Relaxed crystal structures

Nb2ReTc (Fm-3m), relaxed in r2SCAN:
{"group": "Fm-3m", "cell": {"a": 6.368}, "sites": [["Nb", "8c", 0.25, 0.25, 0.25], ["Re", "4a", 0, 0, 0], ["Tc", "4b", 0.5, 0.5, 0.5]]}

ThTc2 (Fd-3m), relaxed in r2SCAN:
{"group": "Fd-3m", "origin": 2, "cell": {"a": 7.748}, "sites": [["Th", "8b", 0.375, 0.375, 0.375], ["Tc", "16c", 0, 0, 0]]}

ScTcRu (Imma), relaxed in r2SCAN:
{"group": "Imma", "cell": {"a": 5.448, "b": 4.986, "c": 7.281}, "sites": [["Sc", "4e", 0, 0.25, 0.628], ["Tc", "4a", 0, 0, 0], ["Ru", "4c", 0.25, 0.25, 0.25]]}

ZrTc2 (I4/mmm), relaxed in r2SCAN:
{"group": "I4/mmm", "cell": {"a": 3.207, "c": 9.659}, "sites": [["Zr", "2a", 0, 0, 0], ["Tc", "4e", 0, 0, 0.3256]]}
